Relaxed structures: amorphous SiO2/HfO2 with an oxide layer of 75% Ba and 25% Sm

Each slab has the added oxide between SiO2 below and HfO2 above. Learned potentials melted, quenched and relaxed it. DFT then relaxed only its middle, for up to 12 steps.

A slab (Ba6Hf24O105Si24Sm2), relaxed in r2SCAN:
161
Lattice="10.5 0 0 0 10.5 0 0 0 30" pbc="T T F"
O 6.974 1.133 5.387
O 1.548 0.157 5.611
O 4.211 0.313 5.568
O 9.504 0.503 5.577
O 8.792 3.213 5.577
Si 8.408 1.641 5.976
O 10.424 8.464 6.105
Si 5.689 0.572 6.238
O 9.564 5.928 6.225
Si 2.854 0.858 6.283
Si 0.152 10.073 6.27
O 3.076 2.492 6.358
Si 8.686 4.574 6.522
O 7.142 5.053 6.504
O 6.045 9.573 6.732
Si 9.586 7.378 7.002
O 4.683 4.481 7.12
O 8.088 7.968 7.101
O 5.433 1.809 7.274
Si 4.251 2.934 7.42
O 8.391 1.663 7.61
Si 5.97 5.375 7.567
O 5.741 6.997 7.646
Si 6.633 8.383 7.645
O 2.651 0.529 7.893
O 0.504 2.255 7.949
O 0.215 10.229 7.906
O 9.149 4.119 8.016
Si 9.465 2.589 8.412
Si 1.196 0.878 8.527
O 10.138 7.206 8.535
O 3.826 2.789 8.96
O 6.43 4.784 9.003
O 6.766 9.087 9.087
O 1.687 1.218 10.039
O 9.645 2.272 9.963
Si 0.212 7.616 9.969
O 1.732 8.32 9.991
Si 2.757 2.508 10.124
O 1.848 3.83 10.212
O 4.57 8.296 10.342
O 3.092 6.14 10.549
Si 5.906 9.239 10.473
Si 6.965 4.685 10.575
O 7.456 3.112 10.746
O 0.477 6.163 10.676
O 9.642 8.622 10.679
O 7.99 5.841 10.841
Si 3.09 7.752 10.752
O 5.3 0.179 10.955
Si 1.803 5.243 10.995
O 8.262 0.494 11.069
Si 8.628 2.098 11.229
O 3.472 2.05 11.502
O 7.038 8.815 11.608
Si 8.563 9.486 11.564
O 5.922 4.728 11.926
Si 4.714 1.16 12.119
O 2.944 8.082 12.327
O 1.662 4.892 12.525
O 5.765 2.226 12.637
O 9.398 2.423 12.588
Ba 9.397 5.248 12.823
Ba 1.169 0.992 12.877
O 9.309 9.661 13.005
Si 5.608 3.74 13.24
O 4.099 0.385 13.405
O 0.496 7.648 13.371
Si 2.084 7.961 13.715
Ba 5.873 6.97 13.763
O 4.244 4.298 13.873
O 8.418 7.468 14.04
Si 9.692 8.412 14.059
O 2.049 9.412 14.378
O 6.726 3.741 14.453
Hf 2.135 4.788 14.51
O 2.748 6.82 14.643
O 1.853 2.675 14.661
O 0.273 5.021 14.947
Si 4.612 0.035 14.979
O 5.032 8.999 15.107
O 5.917 0.956 15.284
O 10.026 9.118 15.47
Ba 9.767 3.029 15.884
O 3.456 0.46 16.109
Hf 6.474 2.726 16.271
O 6.685 6.811 16.304
Ba 7.455 9.329 16.293
Hf 2.697 2.49 16.462
O 2.621 4.465 16.468
Sm 1.525 9.525 16.525
O 4.637 2.707 16.917
O 1.017 1.225 17.01
O 7.913 1.398 16.979
O 7.615 4.251 17.039
Ba 4.109 6.449 17.248
Hf 7.664 6.127 17.814
O 2.295 8.103 18.092
O 9.094 7.532 18.258
O 2.497 2.611 18.627
O 9.703 2.664 18.7
Sm 4.383 1.129 18.843
O 6.304 2.416 18.785
O 6.167 6.911 18.863
Hf 0.821 1.334 19.046
Hf 8.045 1.274 18.976
O 4.548 9.468 19.161
O 9.806 10.449 19.244
O 7.146 10.022 19.256
O 2.239 0.062 19.561
O 4.373 4.761 19.673
O 7.88 4.87 19.759
O 0.902 4.89 19.935
Hf 9.538 8.521 19.923
Hf 2.698 8.65 19.941
Hf 6.029 8.435 20.088
Hf 6.099 3.827 20.197
Hf 2.63 3.897 20.215
Hf 9.662 3.952 20.251
O 0.819 7.899 20.568
O 4.369 2.426 20.697
O 7.958 2.427 20.71
O 0.86 2.46 20.727
O 4.255 7.564 20.729
O 7.906 7.756 20.739
O 6.115 3.648 22.312
O 9.611 3.65 22.313
O 2.603 3.65 22.31
O 2.607 8.898 22.305
O 6.115 8.898 22.306
O 9.61 8.899 22.305
O 2.606 1.121 22.504
O 6.111 1.12 22.502
O 9.608 1.122 22.507
O 2.609 6.37 22.505
O 6.107 6.368 22.501
O 9.607 6.369 22.505
Hf 0.857 2.237 22.796
Hf 4.358 2.235 22.789
Hf 7.86 2.239 22.794
Hf 0.857 7.484 22.787
Hf 4.359 7.485 22.79
Hf 7.858 7.486 22.787
Hf 2.607 4.898 23.896
Hf 6.108 4.901 23.895
Hf 9.607 4.899 23.898
Hf 2.607 10.146 23.891
Hf 6.11 10.149 23.891
Hf 9.608 10.146 23.893
O 0.857 0.792 24.322
O 4.359 0.794 24.314
O 7.857 0.796 24.321
O 0.86 3.603 24.272
O 4.355 3.603 24.26
O 7.863 3.604 24.271
O 0.857 6.046 24.319
O 4.359 6.046 24.322
O 7.854 6.047 24.319
O 0.86 8.849 24.261
O 4.359 8.853 24.26
O 7.861 8.853 24.263

A slab (Ba6Hf24O105Si24Sm2), relaxed in r2SCAN:
161
Lattice="10.5 0 0 0 10.5 0 0 0 30" pbc="T T F"
O 3.003 5.303 5.369
O 2.218 7.992 5.402
O 0.328 6.162 5.602
O 0.389 10.054 5.639
O 3.007 0.001 5.932
O 3.948 2.685 5.922
Si 1.937 6.441 5.907
O 8.006 0.011 6.06
O 5.602 4.932 6.149
O 9.13 8.247 6.128
Si 4.059 4.326 6.215
Si 1.809 9.397 6.164
O 8.254 5.712 6.366
Si 9.46 9.825 6.423
Si 9.542 6.713 6.48
Si 3.913 1.186 6.641
O 5.473 0.71 6.797
Si 6.841 5.403 7.146
Si 6.946 0.243 7.303
O 2.064 6.485 7.532
O 3.537 4.511 7.695
O 1.465 8.93 7.727
O 9.767 10.467 7.913
O 6.519 6.773 7.969
O 10.076 6.903 8.006
O 3.166 1.264 8.087
O 7.048 4.171 8.201
O 6.835 9.361 8.173
O 7.665 1.368 8.254
Si 1.074 7.456 8.367
Si 9.141 1.09 8.929
Si 6.793 7.977 9.028
O 10.055 2.446 9.165
Si 3.48 4.164 9.221
O 2.097 3.376 9.531
O 4.865 3.387 9.611
Si 2.882 0.691 9.685
Si 6.418 3.871 9.651
O 3.57 9.693 9.703
O 0.127 5.056 9.77
Si 0.519 3.504 9.905
O 3.535 5.614 9.935
O 5.444 7.905 9.91
O 1.133 7.401 9.982
O 8.052 7.908 9.974
O 1.281 0.399 10.142
O 9.188 0.49 10.472
O 6.434 5.255 10.51
O 7.267 2.828 10.584
Si 4.473 8.849 10.717
O 3.457 1.465 10.943
Si 0.512 6.174 10.911
Si 0.108 0.174 11.264
Si 3.314 6.172 11.416
O 0.396 3.327 11.497
O 3.526 7.775 11.566
O 1.832 5.732 11.842
O 5.258 9.684 11.834
O 9.895 6.43 11.989
O 0.001 9.268 12.011
Si 6.065 5.418 12.061
Sm 8.423 8.089 12.068
Si 7.226 2.645 12.196
O 4.423 5.399 12.351
O 0.367 1.153 12.649
O 6.313 1.426 12.674
Si 10.306 2.698 12.834
O 6.448 3.976 12.818
O 6.715 6.66 12.76
O 8.677 2.582 12.878
Ba 3.71 2.656 13.023
Si 5.922 10.374 13.183
Ba 2.298 9.333 13.377
O 7.268 9.583 13.567
O 0.255 3.583 14.092
O 4.678 0.129 14.184
O 1.969 6.757 14.578
O 9.035 6.246 14.759
Hf 0.301 5.599 14.932
Ba 6.455 5.811 15.247
O 3.243 2.779 15.603
Ba 9.054 8.868 15.824
O 1.962 9.397 15.891
Hf 2.344 7.577 16.391
O 4.379 8.042 16.538
Ba 8.794 2.831 16.562
O 0.584 4.336 16.634
O 0.416 6.956 16.594
O 7.001 7.763 16.66
Ba 3.984 0.466 16.782
O 7.842 0.307 16.9
Hf 2.417 3.682 17.035
O 3.223 5.538 17.15
O 7.253 4.768 17.397
Si 5.69 8.095 17.459
O 2.281 2.196 18.357
O 5.702 9.429 18.384
O 5.76 1.707 18.633
Sm 0.325 6.012 18.62
Hf 7.291 0.484 18.74
O 5.53 6.971 18.735
O 2.249 7.499 18.667
O 8.861 1.777 18.811
O 8.9 7.209 18.823
Hf 7.527 5.622 19.11
Hf 3.675 5.862 19.136
O 9.323 4.537 19.29
O 4.601 4.2 19.376
O 2 4.678 19.567
O 0.302 9.485 20.049
O 7.464 9.49 20.203
Hf 2.088 2.787 20.253
Hf 5.578 2.763 20.321
Hf 8.908 2.918 20.388
O 7.129 4.128 20.395
Hf 5.567 8.447 20.389
Hf 9.176 8.368 20.426
Hf 2.027 8.537 20.421
O 3.805 9.445 20.37
O 0.311 2.123 20.823
O 3.839 6.939 20.849
O 0.352 7.034 20.838
O 7.288 1.633 20.877
O 3.775 1.918 20.892
O 7.206 6.996 20.853
O 2.047 2.956 22.515
O 5.544 2.956 22.511
O 9.045 2.958 22.512
O 2.048 8.203 22.498
O 5.551 8.207 22.497
O 9.054 8.204 22.496
O 2.049 0.428 22.703
O 5.548 0.43 22.706
O 9.05 0.43 22.7
O 2.051 5.674 22.698
O 5.549 5.677 22.69
O 9.049 5.676 22.696
Hf 0.299 1.545 22.994
Hf 3.798 1.546 22.998
Hf 7.3 1.546 22.995
Hf 0.301 6.791 22.978
Hf 3.799 6.793 22.977
Hf 7.3 6.794 22.976
Hf 2.05 4.209 24.096
Hf 5.548 4.212 24.092
Hf 9.047 4.21 24.094
Hf 2.049 9.452 24.086
Hf 5.55 9.454 24.088
Hf 9.051 9.453 24.084
O 3.803 8.161 24.449
O 7.302 8.161 24.449
O 0.299 0.098 24.516
O 3.796 0.101 24.521
O 7.302 0.102 24.516
O 0.295 2.911 24.469
O 3.8 2.914 24.472
O 7.297 2.916 24.468
O 0.299 5.354 24.512
O 3.8 5.358 24.512
O 7.296 5.36 24.51
O 0.299 8.155 24.454

A slab (Ba6Hf24O105Si24Sm2), relaxed in r2SCAN:
161
Lattice="10.5 0 0 0 10.5 0 0 0 29" pbc="T T F"
O 5.545 3.432 5.046
O 0.218 3.483 5.041
O 7.656 1.917 5.115
O 2.867 2.865 5.079
O 0.972 0.906 5.178
O 0.403 8.743 5.235
O 8.999 10.304 5.234
O 10.279 6.094 5.352
O 8.203 4.44 5.45
Si 1.363 2.436 5.568
Si 7.058 3.302 5.663
Si 9.795 4.607 5.802
O 2.228 7.192 5.764
Si 0.024 10.211 5.756
Si 4.264 2.882 5.925
Si 7.805 0.562 5.979
Si 0.621 7.326 5.975
O 6.435 10.212 5.975
O 4.045 9.175 6.225
O 4.459 1.349 6.454
Si 3.308 7.849 6.773
Si 5.028 10.358 6.758
O 4.31 6.599 7.063
O 1.403 2.57 7.19
O 6.815 3.069 7.233
O 4.238 3.925 7.183
O 10.083 4.404 7.413
O 0.079 10.281 7.393
O 8.265 0.832 7.524
O 2.075 5.135 7.594
O 0.199 7.421 7.559
Si 3.682 5.298 7.816
Si 1.043 3.939 7.989
O 2.537 8.238 8.162
O 5.268 10.115 8.337
Si 9.358 0.05 8.446
Si 7.431 2.65 8.668
Si 1.093 8.01 8.825
O 8.685 9.151 8.911
O 8.662 3.355 9.238
O 3.9 5.641 9.382
O 6.428 1.833 9.529
O 1.197 3.635 9.549
O 9.852 0.855 9.74
O 0.841 9.295 9.797
O 1.487 6.831 9.898
Si 5.065 9.394 9.859
O 8.174 6.689 10.106
Si 8.008 8.262 10.121
O 6.401 8.505 10.053
O 3.961 8.145 10.236
Si 3.099 6.773 10.261
Si 0.582 0.204 10.606
O 1.778 1.291 10.581
Si 2.18 2.868 10.644
O 3.744 3.037 10.562
O 4.832 10.463 10.996
Ba 9.568 4.876 11.056
Sm 5.457 2.005 11.462
O 8.522 8.83 11.558
O 3.123 6.125 11.739
O 7.177 3.603 11.903
O 1.663 3.698 11.961
Ba 6.06 6.295 12.012
O 0.28 10.443 12.16
Si 2.217 5.086 12.671
O 8.989 1.738 12.854
O 0.86 5.804 13.138
Si 8.324 8.356 13.141
Si 7.849 2.899 13.219
Si 9.876 0.49 13.423
O 8.944 6.884 13.408
O 6.75 8.305 13.507
O 3.392 4.658 13.707
O 9.013 9.673 13.918
O 6.626 2.115 13.955
O 8.606 4.124 13.986
O 0.334 0.899 14.649
Hf 10.017 5.469 14.794
O 1.37 4.593 15.28
Si 2.955 5.055 15.283
Ba 1.667 9 15.314
O 3.108 6.645 15.385
Ba 6.261 10.109 15.418
O 3.674 0.203 15.969
O 9.905 6.989 16.024
Sm 1.014 2.521 16.128
Ba 6.4 3.721 16.135
O 3.784 3.98 16.159
O 9.71 4.014 16.402
O 8.146 9.377 17.189
O 7.777 5.515 17.713
Ba 3.736 7.276 17.779
Hf 8.927 7.389 17.773
O 2.226 9.383 17.785
Hf 3.722 0.373 17.93
O 2.463 2.152 17.859
O 5.245 9.43 17.898
O 10.402 1.805 17.966
O 5.1 2.106 17.987
O 7.859 2.109 18.012
O 2.315 5.178 17.98
O 5.202 5.219 18.063
Hf 9.008 0.263 18.41
Hf 3.746 3.758 18.41
Hf 9.047 3.953 18.353
O 10.102 8.824 18.632
O 10.027 5.937 18.786
O 7.524 7.507 19.32
Hf 6.457 5.65 19.519
Hf 1.222 2.009 19.624
Hf 6.391 2.067 19.59
Hf 1.264 5.425 19.624
Hf 6.216 9.1 19.622
Hf 1.301 9.22 19.597
O 7.571 0.194 19.739
O 2.442 0.406 19.776
O 7.541 3.913 19.767
O 1.883 7.325 19.797
O 2.394 3.67 19.989
O 10.328 3.692 19.964
O 5.07 0.368 20.071
O 10.33 0.366 20.085
O 5.037 3.71 20.09
O 5.108 7.334 20.077
O 0.938 2.058 21.729
O 6.187 2.057 21.727
O 0.94 5.559 21.73
O 6.189 5.559 21.729
O 0.939 9.058 21.728
O 6.189 9.057 21.73
O 3.66 2.056 21.923
O 8.911 2.055 21.922
O 3.66 5.554 21.924
O 8.911 5.555 21.924
O 3.661 9.053 21.924
O 8.91 9.055 21.924
Hf 4.774 0.305 22.212
Hf 10.024 0.305 22.211
Hf 4.774 3.804 22.212
Hf 10.026 3.804 22.212
Hf 4.775 7.305 22.213
Hf 10.025 7.306 22.213
Hf 2.188 2.054 23.312
Hf 7.438 2.054 23.312
Hf 2.188 5.553 23.315
Hf 7.439 5.553 23.314
Hf 2.189 9.052 23.314
Hf 7.438 9.053 23.313
O 0.893 0.307 23.686
O 3.334 0.303 23.735
O 6.142 0.309 23.685
O 8.584 0.303 23.735
O 0.892 3.807 23.686
O 3.334 3.804 23.738
O 6.143 3.807 23.684
O 8.584 3.803 23.737
O 0.892 7.309 23.689
O 3.333 7.301 23.737
O 6.142 7.308 23.688
O 8.583 7.303 23.736

A slab (Ba6Hf24O105Si24Sm2), relaxed in r2SCAN:
161
Lattice="10.5 0 0 0 10.5 0 0 0 30" pbc="T T F"
O 1.528 5.65 5.486
O 10.086 7.745 5.585
O 4.692 8.739 5.626
O 2.846 0.21 5.734
O 2.357 2.89 5.687
O 7.409 8.107 5.673
O 0.362 1.265 5.761
O 3.949 4.829 6.11
O 2.122 8.178 6.105
Si 1.901 1.433 6.249
Si 2.369 4.428 6.24
Si 0.961 7.053 6.167
O 8.904 10.155 6.154
Si 8.849 8.543 6.306
Si 3.306 9.261 6.333
O 8.444 2.309 6.386
O 6.804 4.389 6.399
Si 5.981 8.136 6.437
Si 9.491 1.085 6.606
Si 5.364 5.053 6.88
O 5.612 6.641 6.92
Si 8.04 3.655 7.21
O 9.398 4.539 7.461
O 1.598 4.3 7.696
O 0.579 6.617 7.684
O 6.166 9.104 7.744
O 1.927 1.31 7.881
O 8.875 8.168 7.88
O 3.611 9.394 7.932
O 9.86 1.13 8.193
Si 0.256 5.11 8.199
O 5.057 4.369 8.311
O 7.438 3.297 8.687
Si 4.966 9.235 8.823
Si 0.757 1.27 8.998
Si 6.098 3.85 9.406
Si 8.945 8.225 9.514
O 5.151 7.832 9.735
O 4.928 0.001 9.838
O 0.281 2.627 9.8
O 0.427 5.077 9.82
O 8.752 6.639 9.798
O 1.162 0.15 10.059
O 5.421 2.635 10.16
O 6.215 5.23 10.193
O 10.35 8.684 10.165
O 7.734 9.063 10.234
Ba 2.022 7.126 10.396
Si 10.325 3.83 10.783
Si 5.81 6.676 10.809
Si 5.42 1.189 10.856
O 8.801 4.369 11.053
O 6.908 0.814 11.319
Si 8.614 6.046 11.339
Si 0.375 9.987 11.392
O 4.454 6.547 11.684
Si 7.728 9.913 11.675
O 7.136 6.74 11.754
O 9.307 10.247 11.867
O 4.379 1.465 12.095
O 0.55 3.483 12.171
O 1.307 8.779 12.196
O 0.886 0.737 12.43
O 9.724 6.439 12.384
O 3.842 4.199 12.552
O 7.12 9.389 13.038
Si 0.819 2.167 13.147
Si 3.895 2.682 13.137
Si 3.959 5.775 13.069
O 2.432 6.474 13.086
O 2.39 2.361 13.623
Si 1.821 7.99 13.599
O 5.03 5.909 14.267
O 3.057 8.74 14.283
O 10.379 2.252 14.421
O 4.826 2.509 14.431
Ba 5.117 10.366 14.545
O 0.645 7.792 14.659
Ba 9.651 5.311 14.801
Ba 9.437 10.188 14.844
Sm 5.614 4.184 15.851
Ba 1.937 2.744 16.297
Ba 6.171 7.736 16.341
O 7.309 10.119 16.355
O 7.4 5.361 16.476
O 3.758 4.767 16.63
O 0.601 4.854 16.617
Sm 2.08 8.322 16.563
O 4.055 9.453 16.844
O 0.473 9.879 16.777
O 5.764 3.85 18.203
Hf 7.42 0.047 18.301
O 5.601 1.139 18.317
O 9.212 1.181 18.325
O 2.251 6.592 18.301
O 2.351 1.216 18.391
O 9.108 3.863 18.356
O 5.567 6.389 18.39
O 9.223 6.409 18.381
O 2.146 3.93 18.57
Hf 0.354 5.005 18.566
Hf 3.883 5.013 18.616
Hf 7.492 5.074 18.566
O 2.116 9.239 18.634
Hf 3.94 10.3 18.716
O 6.139 9.066 18.849
Hf 0.249 10.249 18.772
O 8.878 9.188 18.866
Hf 5.707 2.448 19.918
Hf 9.139 2.478 19.929
Hf 2.187 2.454 19.989
Hf 5.538 7.57 20.013
Hf 9.301 7.57 19.989
Hf 2.17 7.711 19.996
O 0.359 3.545 20.139
O 4.014 3.571 20.106
O 7.388 3.663 20.159
O 0.407 8.789 20.249
O 3.943 8.814 20.16
O 7.41 1.054 20.333
O 7.423 6.536 20.325
O 0.442 1.046 20.391
O 3.975 1.054 20.447
O 0.464 6.281 20.372
O 3.878 6.28 20.403
O 2.173 2.194 22.083
O 5.674 2.193 22.085
O 9.176 2.195 22.085
O 2.176 7.442 22.083
O 5.675 7.443 22.08
O 9.174 7.445 22.082
O 2.179 4.917 22.279
O 5.677 4.916 22.28
O 9.176 4.918 22.278
O 2.181 10.168 22.281
O 5.677 10.166 22.281
O 9.177 10.168 22.279
Hf 0.429 0.781 22.568
Hf 3.929 0.781 22.57
Hf 7.427 0.782 22.57
Hf 0.427 6.031 22.565
Hf 3.927 6.031 22.567
Hf 7.427 6.032 22.566
Hf 2.177 3.445 23.668
Hf 5.677 3.446 23.669
Hf 9.177 3.446 23.668
Hf 2.178 8.695 23.667
Hf 5.677 8.694 23.667
Hf 9.176 8.695 23.667
O 0.427 2.149 24.04
O 3.925 2.153 24.04
O 7.427 2.153 24.04
O 0.426 7.399 24.037
O 3.929 7.402 24.037
O 7.425 7.402 24.037
O 0.427 4.591 24.09
O 3.927 4.594 24.097
O 7.428 4.593 24.094
O 0.428 9.839 24.091
O 3.928 9.843 24.099
O 7.427 9.843 24.095

A slab (Ba6Hf24O105Si24Sm2), relaxed in r2SCAN:
161
Lattice="10.5 0 0 0 10.5 0 0 0 30" pbc="T T F"
O 2.196 9.582 5.415
O 3.457 1.497 5.554
O 4.907 9.695 5.573
O 2.229 6.995 5.7
O 3.56 4.339 5.797
O 10.252 8.343 5.93
Si 3.481 10.419 5.985
Si 1.383 8.343 6.134
O 7.583 8.795 6.185
Si 3.714 2.834 6.484
Si 2.72 5.62 6.464
Si 6.082 9.27 6.65
O 10.402 2.577 6.695
O 9.355 0.16 6.77
O 1.267 4.969 6.785
Si 9.071 9.065 6.841
O 5.261 2.635 7.004
O 6.335 0.138 7.465
Si 0.986 3.529 7.459
O 5.471 8.047 7.514
Si 9.438 1.567 7.551
O 2.467 2.821 7.581
O 3.37 10.364 7.626
O 7.912 2.169 7.704
O 3.667 6.087 7.71
O 1.453 8.596 7.74
Si 6.341 1.71 7.821
O 9.073 8.654 8.43
Si 4.519 7.212 8.523
Si 2.511 9.425 8.643
O 0.241 3.894 8.832
O 10.253 1.353 8.945
O 9.43 6.233 9.17
O 3.45 8.221 9.234
O 6.032 2.111 9.362
O 8.043 4.096 9.543
Si 9.555 4.676 9.598
O 1.82 10.445 9.678
O 5.236 6.612 9.848
Si 9.282 7.744 9.785
Si 0.473 0.728 10.262
Si 7.139 2.926 10.374
O 8.022 7.821 10.743
O 0.16 7.896 10.685
Ba 3.812 2.795 10.823
O 8.08 1.858 11.024
O 0.989 2.12 11.039
O 9.946 4.441 11.188
O 10.143 10.315 11.224
O 6.18 3.824 11.288
O 3.266 5.874 11.367
Si 4.611 6.838 11.377
O 4.377 8.409 11.743
O 3.993 0.566 11.781
Sm 7.601 5.697 11.935
Si 0.299 3.269 11.976
Ba 7.868 10.169 12.075
Si 0.691 8.299 12.182
O 1.981 9.265 12.246
Si 3.547 9.679 12.373
O 1.631 4.099 12.491
O 5.626 6.382 12.503
Si 2.307 5.611 12.683
O 1.219 6.808 12.738
O 9.954 2.57 13.169
O 8.123 7.284 13.5
O 10.247 8.724 13.475
O 8.182 4.477 13.659
O 3.162 5.553 14.012
O 3.926 9.598 13.987
Si 8.766 3.136 14.216
O 7.575 1.988 14.535
Si 9.245 7.817 14.508
Ba 5.989 7.974 14.628
O 5.105 1.193 15.161
O 10.123 6.716 15.294
Si 3.936 0.017 15.4
Ba 2.963 3.346 15.525
O 2.508 0.694 15.582
Si 6.346 2.161 15.649
O 9.557 3.242 15.615
Ba 2.199 7.194 15.599
O 8.6 8.852 15.578
O 5.744 3.688 15.743
Ba 10.383 0.374 15.961
O 1.339 4.924 16.313
O 4.478 9.41 16.431
O 4.831 6.816 16.533
Hf 9.947 5.026 16.572
O 7.801 5.951 16.716
Hf 5.985 5.287 17.06
O 6.745 1.805 17.174
O 3.928 4.179 18.007
O 9.505 0.986 18.106
Sm 8.461 7.795 18.116
O 10.458 6.322 18.189
Hf 4.696 8.178 18.176
O 9.627 3.849 18.276
O 10.418 8.977 18.268
O 6.552 9.102 18.257
O 2.812 9.081 18.392
O 6.76 3.984 18.481
Hf 5.059 2.61 18.648
O 3.776 1.204 18.746
Hf 8.25 2.324 18.831
O 3.214 6.673 18.794
O 5.921 6.476 18.878
Hf 1.387 7.645 19.012
O 6.353 1.548 19.674
Hf 10.123 10.394 19.828
O 1.267 0.954 19.939
Hf 3.008 4.916 19.869
Hf 10.18 4.976 19.905
O 8.511 6.241 19.914
Hf 2.891 10.408 19.932
Hf 6.773 10.14 20.007
Hf 6.884 5.194 20.096
O 1.441 3.759 20.281
O 8.412 8.954 20.315
O 4.86 9.171 20.281
O 8.522 0.995 20.356
O 4.826 3.859 20.402
O 1.309 6.207 20.375
O 8.401 3.721 20.481
O 1.32 8.955 20.503
O 3.132 4.895 22.087
O 6.634 4.897 22.087
O 10.133 4.896 22.086
O 3.129 10.143 22.068
O 6.632 10.144 22.07
O 10.133 10.144 22.068
O 3.137 2.37 22.276
O 6.636 2.373 22.278
O 10.134 2.373 22.277
O 3.134 7.618 22.271
O 6.634 7.618 22.27
O 10.133 7.618 22.269
Hf 1.386 3.487 22.573
Hf 4.885 3.487 22.573
Hf 8.385 3.488 22.573
Hf 1.384 8.735 22.553
Hf 4.884 8.735 22.552
Hf 8.384 8.734 22.553
Hf 3.135 0.896 23.656
Hf 6.636 0.898 23.657
Hf 10.135 0.898 23.656
Hf 3.134 6.155 23.667
Hf 6.633 6.155 23.667
Hf 10.134 6.154 23.666
O 1.382 4.862 24.041
O 4.884 4.863 24.041
O 8.383 4.862 24.042
O 1.385 10.11 24.021
O 4.883 10.109 24.02
O 8.387 10.107 24.021
O 1.385 2.048 24.092
O 4.887 2.047 24.095
O 8.385 2.047 24.095
O 1.383 7.304 24.086
O 4.884 7.305 24.088
O 8.383 7.304 24.088

A slab (Ba6Hf24O105Si24Sm2), relaxed in r2SCAN:
161
Lattice="10.5 0 0 0 10.5 0 0 0 30" pbc="T T F"
O 2.8 1.732 5.358
O 3.78 4.45 5.451
O 2.109 9.531 5.591
O 5.702 6.305 5.706
O 2.849 6.98 5.783
Si 3.501 2.99 6.14
Si 4.111 5.93 6.102
O 8.087 7.658 6.177
Si 2.239 0.499 6.289
Si 1.842 8.138 6.432
O 0.204 7.961 6.489
O 4.866 2.257 6.631
O 8.111 5.045 6.579
Si 7.133 6.383 6.579
O 0.777 1.049 6.716
O 9.102 10.183 6.694
Si 9.228 8.556 6.946
O 8.94 2.442 7.004
Si 9.775 1.052 7.303
O 2.535 3.349 7.405
O 3.264 0.193 7.57
Si 8.142 3.76 7.604
O 4.159 5.885 7.726
O 6.579 3.515 7.882
O 2.259 8.384 8.001
Si 5.511 2.351 8.105
O 6.653 6.576 8.121
O 4.837 8.443 8.135
O 8.918 8.432 8.537
Si 3.508 9.333 8.464
Si 5.133 6.892 8.569
O 6.283 1.079 8.751
O 9.939 0.973 8.923
Si 2.794 3.078 8.974
O 8.663 4.085 9.115
O 4.367 2.756 9.174
O 1.917 1.759 9.355
O 3.742 9.914 9.952
Si 0.549 1.314 10.068
O 2.442 4.12 10.145
O 4.853 6.524 10.104
Si 8.478 8.688 10.063
Si 6.93 0.964 10.225
O 7.946 10.224 10.316
Si 8.007 3.87 10.585
O 7.294 7.777 10.702
O 7.717 2.265 10.753
O 6.543 4.558 10.755
O 1.84 8.086 10.949
O 0.684 0.042 11.025
O 0.024 2.504 11.008
O 9.695 8.46 11.038
O 5.709 0.749 11.246
Si 5.373 5.531 11.258
Si 4.524 10.156 11.336
Si 0.673 8.949 11.533
O 9.003 4.392 11.739
Si 2.63 4.019 11.786
O 5.185 8.771 11.846
O 4.097 4.783 11.918
Si 6.588 7.975 12.182
Si 10.337 3.55 12.26
O 1.163 4.532 12.295
O 3.558 0.116 12.529
O 2.832 2.581 12.511
O 5.961 6.45 12.497
Ba 2.985 7.652 13.01
Ba 9.176 0.286 13.104
O 0.539 9.046 13.147
O 7.363 8.63 13.389
Si 3.426 1.426 13.53
O 10.027 2.744 13.587
O 4.786 1.936 14.204
O 3.028 5.523 14.302
Ba 5.33 4.592 14.649
O 2.415 0.848 14.669
O 2.7 8.712 15.548
O 7.293 3.178 15.688
Si 2.529 10.303 15.97
Sm 6.099 1.489 16.104
Sm 2.438 6.429 16.135
Ba 9.773 3.274 16.184
Ba 5.598 8.375 16.443
Ba 9.866 8.474 16.352
O 7.638 10.422 16.626
O 1.081 0 16.72
O 3.976 0.172 16.712
O 0.458 5.713 16.785
O 4.487 5.903 16.793
O 5.945 1.612 18.378
O 9.544 1.588 18.42
O 2.443 6.859 18.502
O 9.319 6.909 18.53
O 6.229 6.955 18.511
O 2.482 1.604 18.589
O 9.394 4.343 18.648
O 2.499 4.383 18.575
O 5.907 9.597 18.624
O 9.549 9.563 18.583
Hf 7.806 0.328 18.736
O 6.049 4.405 18.692
O 2.518 9.57 18.734
Hf 0.684 5.631 18.833
Hf 4.279 5.604 18.812
Hf 0.803 0.384 18.879
Hf 4.169 0.377 18.93
Hf 7.736 5.658 19.121
Hf 9.491 2.92 20.113
Hf 2.487 3.01 20.096
Hf 5.986 2.953 20.101
Hf 2.487 8.172 20.136
O 7.726 1.808 20.195
O 4.289 7.082 20.228
Hf 6.011 8.243 20.152
Hf 9.481 8.229 20.155
O 0.722 1.827 20.346
O 4.27 1.832 20.343
O 0.693 7.079 20.297
O 0.726 4.34 20.527
O 4.233 4.339 20.549
O 7.755 9.608 20.476
O 7.745 4.307 20.641
O 7.745 7.049 20.566
O 0.713 9.605 20.566
O 4.261 9.596 20.601
O 2.49 3.193 22.248
O 2.49 8.442 22.249
O 5.989 8.443 22.25
O 9.489 8.444 22.248
O 5.99 3.192 22.25
O 9.489 3.194 22.252
O 2.49 0.469 22.445
O 5.99 0.47 22.446
O 9.49 0.47 22.446
O 2.49 5.72 22.447
O 5.991 5.719 22.446
O 9.491 5.722 22.442
Hf 0.739 4.608 22.734
Hf 4.24 4.607 22.734
Hf 7.741 4.607 22.733
Hf 0.739 9.857 22.731
Hf 4.24 9.857 22.733
Hf 7.739 9.858 22.733
Hf 2.49 1.943 23.832
Hf 5.99 1.944 23.834
Hf 9.49 1.943 23.834
Hf 2.49 7.193 23.833
Hf 5.992 7.192 23.833
Hf 9.491 7.192 23.832
O 0.743 3.238 24.206
O 4.236 3.238 24.207
O 7.737 3.239 24.208
O 0.738 8.488 24.204
O 4.239 8.487 24.206
O 7.739 8.488 24.206
O 0.739 0.797 24.256
O 4.24 0.797 24.258
O 7.74 0.799 24.258
O 0.739 6.047 24.258
O 4.241 6.047 24.258
O 7.743 6.047 24.258
